Relaxed structures: R-3m KLaO2(10-14) on C2/c BiVO4(010)

2 cells of KLaO2(10-14) on 2 of BiVO4(010), with [20-2-1] along [100]; the film is strained by −2.4% and −3.6% in the plane and +2.7% along its normal. The learned potential PET-MAD placed the film on the substrate, for up to three pairs of terminations. DFT then relaxed up to 6 Å on each side of the interface, with the rest of the substrate held and the rest of the film rigid, and the same atoms of each slab alone.

The interface (16 Bi, 14 K, 14 La, 92 O and 16 V atoms), relaxed in r2SCAN+rVV10:
152
Lattice="-5.1087 5.1177 0 -5.112 -5.1177 0 0 0 53.76" pbc="T T F"
O -4.595 -1.139 6.514
O -8.204 1.145 6.509
O -3.094 1.145 6.509
O -4.593 3.979 6.514
Bi -6.381 -2.555 7.485
V -8.945 0.001 7.451
V -3.835 0.001 7.451
Bi -6.38 2.562 7.485
O -7.616 -0.827 8.338
O -2.506 -0.827 8.338
O -5.147 -4.286 8.357
O -5.145 0.831 8.357
O -5.132 -1.796 9.29
O -7.636 1.801 9.297
O -2.525 1.801 9.297
O -5.131 3.321 9.29
V -3.833 -2.56 10.192
Bi -6.386 -0.001 10.194
Bi -1.275 -0.001 10.194
V -3.831 2.557 10.192
O -4.519 -3.791 11.138
O -8.263 -1.323 11.132
O -3.153 -1.323 11.132
O -4.517 1.327 11.138
O -5.676 -1.288 12.24
O -7.1 1.288 12.24
O -1.99 1.288 12.24
O -5.674 3.829 12.24
V -6.389 -2.559 13.162
Bi -8.943 0 13.157
Bi -3.833 0 13.157
V -6.387 2.559 13.162
O -5.112 -3.282 14.078
O -7.666 -1.835 14.078
O -2.555 -1.835 14.078
O -5.11 1.835 14.078
O -5.111 -0.724 15.116
O -7.665 0.723 15.116
O -2.555 0.723 15.116
O -5.109 4.394 15.116
Bi -3.834 -2.559 16.038
V -6.388 0 16.032
V -1.278 0 16.032
Bi -3.832 2.559 16.038
O -5.676 -3.847 16.954
O -7.101 -1.271 16.954
O -1.991 -1.271 16.954
O -5.675 1.271 16.954
O -4.546 -1.271 18.022
O -8.23 1.271 18.022
O -3.12 1.271 18.022
O -4.544 3.847 18.022
Bi -6.389 -2.559 18.939
V -8.943 0 18.944
V -3.833 0 18.944
Bi -6.387 2.559 18.939
O -5.112 -4.394 19.86
O -7.666 -0.724 19.86
O -2.556 -0.723 19.86
O -5.11 0.723 19.86
O -5.111 -1.835 20.899
O -7.665 1.835 20.899
O -2.555 1.835 20.899
O -5.109 3.282 20.899
V -3.834 -2.559 21.815
Bi -6.388 0 21.82
Bi -1.278 0 21.82
V -3.832 2.559 21.815
O -4.547 -3.829 22.736
O -8.231 -1.288 22.736
O -3.12 -1.288 22.736
O -4.545 1.288 22.736
O -5.723 -1.355 23.823
O -2.041 1.245 23.8
O -7.075 1.315 23.801
O -5.637 3.809 23.786
V -6.419 -2.613 24.734
Bi -3.798 -0.053 24.715
V -6.331 2.578 24.725
Bi -8.848 0.095 24.755
O -5.146 -3.318 25.612
O -2.433 -1.751 25.619
O -7.662 -1.806 25.692
O -5.008 1.859 25.65
O -7.476 0.782 26.537
O -2.562 0.817 26.509
O -4.968 4.408 26.781
O -4.999 -0.812 26.943
Bi -3.823 2.597 27.4
V -1.291 0.092 27.466
V -6.394 0.047 27.632
Bi -3.877 -2.445 27.911
O -5.844 -3.775 28.447
O -2.091 -0.998 28.458
O -7.325 -1.035 28.571
O -5.692 1.25 28.596
O -4.179 -2.132 29.978
K -9.148 0.109 30.582
K -6.529 2.788 30.731
La -6.585 -2.411 30.798
La -3.999 0.252 30.816
O -3.832 2.594 31.026
O -1.718 0.435 31.074
O -6.35 -0.042 31.248
O -6.645 -2.289 33.247
O -4.096 0.27 33.205
La -3.942 2.691 33.548
K -3.933 -2.455 33.634
La -6.49 0.104 33.555
K -1.404 0.135 33.609
O -8.898 -0.053 33.829
O -6.322 2.518 33.828
O -6.591 0.215 36.05
O -4.035 2.774 36.05
K -6.438 -2.509 36.29
K -3.881 0.05 36.29
La -8.988 0.053 36.291
La -6.432 2.611 36.291
O -3.723 -2.668 36.528
O -1.167 -0.109 36.528
O -9.114 0.183 38.756
O -6.558 2.742 38.756
La -3.846 -2.539 38.997
K -6.404 0.017 38.996
La -1.29 0.02 38.997
K -3.848 2.576 38.996
O -6.245 -2.701 39.234
O -3.689 -0.142 39.234
O -3.971 -2.409 41.462
O -1.415 0.15 41.462
La -6.368 -2.572 41.703
K -8.926 -0.016 41.702
La -3.812 -0.013 41.703
K -6.37 2.543 41.702
O -6.212 -0.175 41.94
O -3.656 2.384 41.94
O -6.469 -2.473 44.143
O -3.913 0.086 44.143
K -3.761 -2.632 44.384
La -6.288 -0.098 44.444
K -1.205 -0.073 44.384
La -3.732 2.461 44.444
O -8.704 -0.239 44.69
O -6.149 2.32 44.69
O -6.431 0.048 46.836
O -3.875 2.607 46.836
La -8.879 -0.068 47.047
La -6.322 2.491 47.047
O -3.525 -2.869 47.13
O -0.969 -0.31 47.13
K -6.257 -2.692 47.278
K -3.701 -0.133 47.278

The strained slab of R-3m KLaO2(10-14) alone (14 K, 14 La and 28 O atoms), relaxed in r2SCAN+rVV10:
56
Lattice="-5.1087 5.1177 0 -5.112 -5.1177 0 0 0 30.24" pbc="T T F"
K -9.032 0.08 6.887
K -6.476 2.638 6.887
O -4.105 -2.295 6.977
O -1.549 0.264 6.977
La -6.426 -2.532 7.071
La -3.87 0.027 7.071
O -6.303 -0.097 7.26
O -3.747 2.462 7.26
O -6.587 -2.372 9.409
O -4.03 0.187 9.409
K -3.876 -2.529 9.733
K -1.32 0.03 9.733
La -6.452 0.052 9.68
La -3.896 2.611 9.68
O -8.825 -0.132 9.953
O -6.269 2.427 9.953
O -6.537 0.138 12.178
O -3.981 2.697 12.178
K -6.383 -2.587 12.417
La -8.934 -0.025 12.418
K -3.827 -0.028 12.417
La -6.378 2.534 12.418
O -3.668 -2.745 12.655
O -1.112 -0.187 12.655
O -9.059 0.105 14.884
O -6.503 2.664 14.884
La -3.791 -2.617 15.124
K -6.349 -0.061 15.123
La -1.235 -0.058 15.124
K -3.793 2.498 15.123
O -6.191 -2.778 15.361
O -3.635 -0.219 15.361
O -3.917 -2.486 17.59
O -1.361 0.072 17.59
La -6.314 -2.649 17.83
K -8.872 -0.094 17.829
La -3.758 -0.091 17.83
K -6.316 2.465 17.829
O -6.157 -0.252 18.067
O -3.601 2.307 18.067
O -6.415 -2.55 20.27
O -3.859 0.009 20.27
K -3.706 -2.71 20.511
K -1.151 -0.151 20.511
La -6.234 -0.175 20.571
La -3.678 2.383 20.571
O -8.65 -0.316 20.817
O -6.094 2.242 20.817
O -6.376 -0.029 22.963
O -3.82 2.529 22.963
La -8.824 -0.145 23.174
La -6.268 2.414 23.174
O -3.471 -2.946 23.257
O -0.915 -0.388 23.257
K -6.202 -2.77 23.406
K -3.646 -0.211 23.406

The interface (16 Bi, 14 K, 14 La, 92 O and 16 V atoms), relaxed in r2SCAN+rVV10:
152
Lattice="-5.1087 5.1177 0 -5.112 -5.1177 0 0 0 53.76" pbc="T T F"
O -4.989 -1.79 6.532
O -7.814 1.825 6.503
O -2.704 1.825 6.503
O -4.987 3.327 6.532
V -3.837 -2.558 7.458
Bi -6.379 -0.02 7.489
Bi -1.269 -0.02 7.489
V -3.836 2.559 7.458
O -4.661 -3.889 8.344
O -4.659 1.229 8.344
O -8.112 -1.245 8.355
O -3.001 -1.245 8.355
O -5.63 -1.258 9.301
O -7.146 1.259 9.3
O -2.035 1.259 9.3
O -5.629 3.86 9.301
V -6.392 -2.56 10.2
Bi -8.941 0.001 10.204
Bi -3.83 0.001 10.204
V -6.391 2.558 10.2
O -5.154 -3.247 11.14
O -7.625 -1.872 11.145
O -2.515 -1.872 11.145
O -5.153 1.871 11.14
O -5.111 -0.724 12.232
O -7.665 0.723 12.232
O -2.555 0.723 12.232
O -5.109 4.394 12.232
V -6.388 0 13.148
V -1.278 0 13.148
Bi -3.834 -2.559 13.153
Bi -3.832 2.559 13.153
O -5.676 -3.847 14.07
O -7.101 -1.271 14.07
O -1.991 -1.271 14.07
O -5.675 1.271 14.07
O -4.546 -1.271 15.138
O -8.23 1.271 15.138
O -3.12 1.271 15.138
O -4.544 3.847 15.138
Bi -6.389 -2.559 16.055
V -8.943 0 16.06
V -3.833 0 16.06
Bi -6.387 2.559 16.055
O -5.112 -4.394 16.976
O -7.666 -0.724 16.976
O -2.556 -0.723 16.976
O -5.11 0.723 16.976
O -5.111 -1.835 18.014
O -7.665 1.835 18.014
O -2.555 1.835 18.014
O -5.109 3.282 18.014
V -3.834 -2.559 18.93
Bi -6.388 0 18.935
Bi -1.278 0 18.935
V -3.832 2.559 18.93
O -4.547 -3.829 19.852
O -8.231 -1.288 19.852
O -3.12 -1.288 19.852
O -4.545 1.288 19.852
O -5.676 -1.288 20.92
O -7.1 1.288 20.92
O -1.99 1.288 20.92
O -5.674 3.829 20.92
V -6.389 -2.559 21.842
Bi -8.943 0 21.837
Bi -3.833 0 21.837
V -6.387 2.559 21.842
O -5.112 -3.282 22.758
O -7.666 -1.835 22.758
O -2.555 -1.835 22.758
O -5.11 1.835 22.758
O -5.076 -0.768 23.803
O -7.595 0.671 23.825
O -2.528 0.756 23.789
O -5.141 4.425 23.805
Bi -3.782 -2.523 24.72
V -6.337 -0.03 24.737
V -1.295 0.059 24.729
Bi -3.924 2.655 24.759
O -2.082 -1.144 25.626
O -5.634 1.24 25.617
O -5.695 -3.733 25.654
O -7.139 -1.271 25.696
O -4.649 -1.284 26.517
O -4.611 4.038 26.543
O -3.126 1.42 26.798
O -8.13 1.392 26.958
Bi -6.428 -2.548 27.411
V -3.924 -0.017 27.476
V -8.991 -0.002 27.643
Bi -6.496 2.513 27.922
O -2.835 -0.821 28.468
O -5.176 0.54 28.457
O -5.088 -4.415 28.603
O -7.914 -0.941 28.582
O -6.805 2.215 29.989
K -3.942 2.358 30.598
K -1.504 -0.135 30.736
La -4.08 -2.72 30.826
La -6.534 -0.195 30.806
O -6.422 -2.553 31.034
O -4.262 -0.439 31.084
O -8.9 0.046 31.257
O -4.1 -2.818 33.215
O -6.655 -0.254 33.256
La -6.519 -2.664 33.558
La -9.045 -0.097 33.564
K -3.966 -0.121 33.618
K -6.491 2.465 33.642
O -1.236 0.072 33.837
O -3.779 2.611 33.836
O -6.6 -2.761 36.059
O -9.154 -0.203 36.059
K -3.89 -2.595 36.298
K -6.444 -0.037 36.298
La -1.33 -0.04 36.299
La -3.885 2.519 36.299
O -3.73 0.122 36.537
O -6.284 2.681 36.537
O -1.456 -0.17 38.765
O -4.01 2.389 38.765
K -6.412 -2.563 39.004
K -8.967 -0.004 39.004
La -3.853 -0.007 39.005
La -6.407 2.552 39.005
O -3.698 -2.404 39.242
O -6.252 0.155 39.242
O -3.978 -0.137 41.471
O -6.533 2.422 41.471
La -3.821 -2.533 41.711
La -6.375 0.026 41.711
K -1.268 0.029 41.71
K -3.823 2.588 41.71
O -6.22 -2.371 41.949
O -8.774 0.188 41.949
O -3.922 -2.632 44.152
O -6.476 -0.073 44.152
K -3.768 0.086 44.392
K -6.322 2.645 44.392
La -6.297 -2.448 44.452
La -8.851 0.111 44.452
O -1.046 0.252 44.698
O -3.601 2.81 44.698
O -6.439 -2.594 46.845
O -8.994 -0.035 46.845
La -1.22 0.081 47.055
O -3.532 0.323 47.138
La -3.775 2.639 47.055
O -6.086 2.882 47.138
K -3.709 -2.413 47.287
K -6.264 0.146 47.287
